Relaxed structures from a DFT study of Ru(cyclo[CCH2CH2CHCHCH2CH2CH]) adsorbed on Ru(0001)

They can include metastable forms and reference structures, such as a clean host or a free molecule. Learned potentials proposed many of the starting structures, and made any amorphous part.

A slab (C8H11Ru65), relaxed in rev-vdW-DF2 with the first 32 atoms held:
84
Lattice="10.8425 0 0 -5.4212 9.3898 0 0 0 25" pbc="T T F"
Ru 0 1.565 6
Ru 2.711 1.565 6
Ru 5.421 1.565 6
Ru 8.132 1.565 6
Ru -1.355 3.912 6
Ru 1.355 3.912 6
Ru 4.066 3.912 6
Ru 6.777 3.912 6
Ru -2.711 6.26 6
Ru 0 6.26 6
Ru 2.711 6.26 6
Ru 5.421 6.26 6
Ru -4.066 8.607 6
Ru -1.355 8.607 6
Ru 1.355 8.607 6
Ru 4.066 8.607 6
Ru 1.355 0.783 8.138
Ru 4.066 0.783 8.138
Ru 6.777 0.783 8.138
Ru 9.487 0.783 8.138
Ru 0 3.13 8.138
Ru 2.711 3.13 8.138
Ru 5.421 3.13 8.138
Ru 8.132 3.13 8.138
Ru -1.355 5.477 8.138
Ru 1.355 5.477 8.138
Ru 4.066 5.477 8.138
Ru 6.777 5.477 8.138
Ru -2.711 7.825 8.138
Ru 0 7.825 8.138
Ru 2.711 7.825 8.138
Ru 5.421 7.825 8.138
Ru 8.148 1.546 10.279
Ru 0.013 1.564 10.259
Ru 2.707 1.561 10.281
Ru 5.426 1.56 10.277
Ru -1.346 3.903 10.255
Ru 1.372 3.91 10.251
Ru 4.075 3.909 10.272
Ru 6.778 3.911 10.278
Ru 5.427 6.244 10.274
Ru -2.707 6.256 10.264
Ru 0.001 6.255 10.267
Ru 2.717 6.262 10.274
Ru -4.065 8.604 10.252
Ru -1.353 8.601 10.268
Ru 1.361 8.604 10.267
Ru 4.068 8.614 10.274
Ru 4.051 0.775 12.337
Ru 6.751 0.777 12.335
Ru 5.417 3.121 12.331
Ru 8.115 3.146 12.329
Ru -1.358 5.478 12.334
Ru 1.352 5.471 12.336
Ru 4.057 5.47 12.33
Ru 6.788 5.477 12.33
Ru -2.713 7.837 12.329
Ru -0.005 7.822 12.329
Ru 2.706 7.801 12.337
Ru 5.434 7.782 12.323
Ru 1.427 0.732 12.371
Ru 9.405 0.74 12.441
Ru 2.702 3.12 12.354
Ru 0.003 3.265 12.355
Ru 0.085 1.778 14.288
C 9.157 0.67 14.507
H 8.34 2.694 14.613
H 5.705 7.8 14.635
H 3.365 7.94 14.783
C 8.908 1.911 15.153
C 3.874 8.777 15.31
H -3.508 9.389 15.419
C 5.355 8.401 15.513
C 0.861 0.202 15.642
H 3.346 8.878 16.272
C 0.533 1.364 16.382
H 5.463 7.711 16.373
H 1.37 2.045 16.593
C 8.962 2.154 16.647
H -1.822 3.245 16.793
H 8.017 1.833 17.127
C -0.664 1.48 17.317
H 9.909 0.483 17.695
H -0.371 2.068 18.2

A slab (C8H11Ru65), relaxed in rev-vdW-DF2 with the first 32 atoms held:
84
Lattice="10.8425 0 0 -5.4212 9.3898 0 0 0 25" pbc="T T F"
Ru 0 1.565 6
Ru 2.711 1.565 6
Ru 5.421 1.565 6
Ru 8.132 1.565 6
Ru -1.355 3.912 6
Ru 1.355 3.912 6
Ru 4.066 3.912 6
Ru 6.777 3.912 6
Ru -2.711 6.26 6
Ru 0 6.26 6
Ru 2.711 6.26 6
Ru 5.421 6.26 6
Ru -4.066 8.607 6
Ru -1.355 8.607 6
Ru 1.355 8.607 6
Ru 4.066 8.607 6
Ru 1.355 0.783 8.138
Ru 4.066 0.783 8.138
Ru 6.777 0.783 8.138
Ru 9.487 0.783 8.138
Ru 0 3.13 8.138
Ru 2.711 3.13 8.138
Ru 5.421 3.13 8.138
Ru 8.132 3.13 8.138
Ru -1.355 5.477 8.138
Ru 1.355 5.477 8.138
Ru 4.066 5.477 8.138
Ru 6.777 5.477 8.138
Ru -2.711 7.825 8.138
Ru 0 7.825 8.138
Ru 2.711 7.825 8.138
Ru 5.421 7.825 8.138
Ru 4.068 3.912 10.249
Ru 0.007 1.565 10.267
Ru 2.714 1.566 10.271
Ru 5.429 1.553 10.256
Ru 8.133 1.565 10.274
Ru -1.354 3.918 10.262
Ru 1.36 3.91 10.267
Ru 6.778 3.894 10.255
Ru 5.427 6.248 10.263
Ru -2.699 6.262 10.261
Ru 0.012 6.261 10.269
Ru 2.717 6.254 10.264
Ru -4.068 8.612 10.281
Ru -1.353 8.607 10.27
Ru 1.357 8.606 10.276
Ru 4.074 8.606 10.277
Ru 1.367 0.804 12.334
Ru 4.068 0.793 12.333
Ru 6.787 0.778 12.346
Ru 9.478 0.807 12.336
Ru -0.018 3.136 12.338
Ru 2.716 3.136 12.333
Ru -1.319 5.487 12.328
Ru 1.355 5.476 12.329
Ru -2.688 7.846 12.325
Ru -0.007 7.826 12.331
Ru 2.676 7.847 12.318
Ru 5.314 3.068 12.387
Ru 8.225 3.091 12.379
Ru 4.079 5.51 12.393
Ru 6.829 5.566 12.368
Ru 5.403 7.819 12.364
Ru 6.669 3.813 14.226
C 4.921 6.251 14.259
H 4.951 7.422 14.265
C 6.333 5.788 14.371
H 3.316 3.933 15.001
H -2.588 6.177 15.283
H 2.989 6.29 15.26
C 4.01 5.923 15.46
C 7.186 6.291 15.526
H -3.829 7.37 15.707
C 3.929 4.423 15.783
C 5.197 3.616 15.934
H 5.004 2.535 15.958
H 4.372 6.482 16.341
C 6.452 4.023 16.42
H 3.351 4.312 16.723
H 7.106 3.225 16.795
C 6.852 5.444 16.794
H -3.107 5.411 17.448
H 6.05 5.922 17.375

A slab (C8H11Ru65), relaxed in rev-vdW-DF2 with the first 32 atoms held:
84
Lattice="10.8425 0 0 -5.4212 9.3898 0 0 0 25" pbc="T T F"
Ru 0 1.565 6
Ru 2.711 1.565 6
Ru 5.421 1.565 6
Ru 8.132 1.565 6
Ru -1.355 3.912 6
Ru 1.355 3.912 6
Ru 4.066 3.912 6
Ru 6.777 3.912 6
Ru -2.711 6.26 6
Ru 0 6.26 6
Ru 2.711 6.26 6
Ru 5.421 6.26 6
Ru -4.066 8.607 6
Ru -1.355 8.607 6
Ru 1.355 8.607 6
Ru 4.066 8.607 6
Ru 1.355 0.783 8.138
Ru 4.066 0.783 8.138
Ru 6.777 0.783 8.138
Ru 9.487 0.783 8.138
Ru 0 3.13 8.138
Ru 2.711 3.13 8.138
Ru 5.421 3.13 8.138
Ru 8.132 3.13 8.138
Ru -1.355 5.477 8.138
Ru 1.355 5.477 8.138
Ru 4.066 5.477 8.138
Ru 6.777 5.477 8.138
Ru -2.711 7.825 8.138
Ru 0 7.825 8.138
Ru 2.711 7.825 8.138
Ru 5.421 7.825 8.138
Ru -1.355 3.909 10.246
Ru 1.374 3.907 10.248
Ru 0.005 1.559 10.27
Ru 2.718 1.562 10.278
Ru 5.427 1.561 10.274
Ru 8.149 1.557 10.272
Ru 4.074 3.911 10.273
Ru 6.781 3.911 10.275
Ru 5.43 6.241 10.277
Ru -2.705 6.258 10.265
Ru 0.003 6.256 10.265
Ru 2.72 6.259 10.27
Ru -4.056 8.603 10.259
Ru -1.356 8.602 10.269
Ru 1.366 8.605 10.268
Ru 4.06 8.619 10.266
Ru 4.068 0.774 12.335
Ru 6.766 0.776 12.333
Ru 5.427 3.127 12.332
Ru 8.134 3.132 12.328
Ru 0.011 3.247 12.34
Ru -1.356 5.465 12.333
Ru 1.356 5.473 12.334
Ru 4.055 5.459 12.33
Ru 6.798 5.462 12.331
Ru -2.704 7.839 12.328
Ru 0 7.825 12.328
Ru 2.686 7.808 12.33
Ru 5.418 7.791 12.327
Ru 1.431 0.748 12.368
Ru 2.695 3.127 12.357
Ru 9.45 0.715 12.459
Ru 0.188 1.887 14.326
H 5.347 7.676 14.257
C 9.745 0.267 14.489
C 5.03 8.433 15.045
H 8.459 1.915 15.088
H 2.508 0.802 15.371
C 9.249 1.229 15.417
H 4.318 7.826 15.635
H -3.744 8.02 15.557
C 1.462 0.759 15.688
C -4.519 8.742 15.86
C 0.941 1.91 16.344
H 1.636 2.758 16.416
C 9.435 1.11 16.921
H -4.717 8.556 16.931
H 9.545 0.054 17.211
H 8.535 1.479 17.436
C -0.18 1.928 17.366
H -0.485 2.977 17.506
H 0.184 1.578 18.352

A slab (C8H11Ru65), relaxed in rev-vdW-DF2 with the first 32 atoms held:
84
Lattice="10.8425 0 0 -5.4212 9.3898 0 0 0 25" pbc="T T F"
Ru 0 1.565 6
Ru 2.711 1.565 6
Ru 5.421 1.565 6
Ru 8.132 1.565 6
Ru -1.355 3.912 6
Ru 1.355 3.912 6
Ru 4.066 3.912 6
Ru 6.777 3.912 6
Ru -2.711 6.26 6
Ru 0 6.26 6
Ru 2.711 6.26 6
Ru 5.421 6.26 6
Ru -4.066 8.607 6
Ru -1.355 8.607 6
Ru 1.355 8.607 6
Ru 4.066 8.607 6
Ru 1.355 0.783 8.138
Ru 4.066 0.783 8.138
Ru 6.777 0.783 8.138
Ru 9.487 0.783 8.138
Ru 0 3.13 8.138
Ru 2.711 3.13 8.138
Ru 5.421 3.13 8.138
Ru 8.132 3.13 8.138
Ru -1.355 5.477 8.138
Ru 1.355 5.477 8.138
Ru 4.066 5.477 8.138
Ru 6.777 5.477 8.138
Ru -2.711 7.825 8.138
Ru 0 7.825 8.138
Ru 2.711 7.825 8.138
Ru 5.421 7.825 8.138
Ru -1.361 3.911 10.249
Ru 1.37 3.909 10.247
Ru 0.008 1.558 10.268
Ru 2.704 1.559 10.276
Ru 5.432 1.561 10.275
Ru 8.135 1.558 10.277
Ru 4.075 3.908 10.276
Ru 6.781 3.911 10.273
Ru 5.426 6.242 10.276
Ru -2.706 6.258 10.271
Ru 0.007 6.254 10.266
Ru 2.718 6.259 10.263
Ru -4.05 8.617 10.267
Ru -1.353 8.603 10.267
Ru 1.369 8.603 10.27
Ru 4.068 8.604 10.257
Ru 4.082 0.775 12.33
Ru 6.779 0.773 12.337
Ru 2.72 3.136 12.332
Ru 5.42 3.124 12.333
Ru -0.001 3.248 12.339
Ru -1.352 5.469 12.338
Ru 1.36 5.466 12.331
Ru 4.052 5.461 12.33
Ru 6.793 5.457 12.328
Ru -2.681 7.811 12.328
Ru 0.008 7.823 12.327
Ru 2.711 7.839 12.328
Ru 5.427 7.79 12.329
Ru 9.417 0.744 12.372
Ru 8.158 3.126 12.355
Ru 1.393 0.715 12.452
Ru -0.166 1.892 14.325
H 5.496 7.683 14.264
C 1.112 0.267 14.484
C 5.825 8.439 15.048
H 2.409 1.913 15.067
H 8.359 0.823 15.398
C 1.622 1.228 15.406
H -4.303 7.831 15.636
H 3.758 8.039 15.578
C 9.408 0.776 15.703
C 4.54 8.756 15.874
C -0.897 1.925 16.35
H -1.583 2.78 16.423
C 1.45 1.112 16.912
H 4.746 8.57 16.942
H 1.341 0.057 17.206
H 2.358 1.48 17.416
C 0.232 1.938 17.364
H 0.545 2.986 17.496
H -0.128 1.595 18.354

A slab (C8H11Ru65), relaxed in rev-vdW-DF2 with the first 32 atoms held:
84
Lattice="10.8425 0 0 -5.4212 9.3898 0 0 0 25" pbc="T T F"
Ru 0 1.565 6
Ru 2.711 1.565 6
Ru 5.421 1.565 6
Ru 8.132 1.565 6
Ru -1.355 3.912 6
Ru 1.355 3.912 6
Ru 4.066 3.912 6
Ru 6.777 3.912 6
Ru -2.711 6.26 6
Ru 0 6.26 6
Ru 2.711 6.26 6
Ru 5.421 6.26 6
Ru -4.066 8.607 6
Ru -1.355 8.607 6
Ru 1.355 8.607 6
Ru 4.066 8.607 6
Ru 1.355 0.783 8.138
Ru 4.066 0.783 8.138
Ru 6.777 0.783 8.138
Ru 9.487 0.783 8.138
Ru 0 3.13 8.138
Ru 2.711 3.13 8.138
Ru 5.421 3.13 8.138
Ru 8.132 3.13 8.138
Ru -1.355 5.477 8.138
Ru 1.355 5.477 8.138
Ru 4.066 5.477 8.138
Ru 6.777 5.477 8.138
Ru -2.711 7.825 8.138
Ru 0 7.825 8.138
Ru 2.711 7.825 8.138
Ru 5.421 7.825 8.138
Ru 2.733 1.578 10.232
Ru 1.363 3.911 10.242
Ru 5.432 6.241 10.241
Ru 0.014 1.563 10.264
Ru 5.43 1.558 10.278
Ru 8.13 1.559 10.255
Ru -1.334 3.901 10.277
Ru 4.075 3.912 10.273
Ru 6.779 3.905 10.288
Ru -2.715 6.26 10.276
Ru 0.008 6.254 10.27
Ru 2.713 6.255 10.27
Ru -4.067 8.609 10.273
Ru -1.361 8.607 10.271
Ru 1.361 8.608 10.272
Ru 4.068 8.588 10.252
Ru 4.049 0.784 12.329
Ru 6.762 0.77 12.33
Ru 2.703 3.124 12.321
Ru 5.388 3.122 12.336
Ru -1.353 5.529 12.326
Ru 1.35 5.475 12.325
Ru 4.08 5.495 12.328
Ru 6.768 5.495 12.331
Ru -2.713 7.817 12.345
Ru -0.011 7.833 12.331
Ru 2.677 7.794 12.339
Ru 1.431 0.838 12.395
Ru 9.408 0.755 12.396
Ru -0.055 3.123 12.395
Ru 8.149 3.16 12.36
Ru 5.365 7.758 12.376
Ru 0.228 0.043 14.295
C -1.083 2.728 14.271
H 8.714 3.248 14.291
C 9.51 1.268 14.425
H 1.742 3.034 14.967
H -0.164 4.461 15.216
C -0.331 3.396 15.444
H 2.836 9.172 15.374
C 8.662 0.783 15.593
H 7.794 1.45 15.759
C 1.026 2.753 15.765
H 2.165 0.907 15.984
C 1.125 1.256 15.952
H -0.982 3.369 16.336
C 0.167 0.365 16.474
H 1.415 3.229 16.689
C 9.574 0.708 16.855
H -4.866 8.809 16.873
H 9.546 1.659 17.41
H 3.765 9.328 17.538
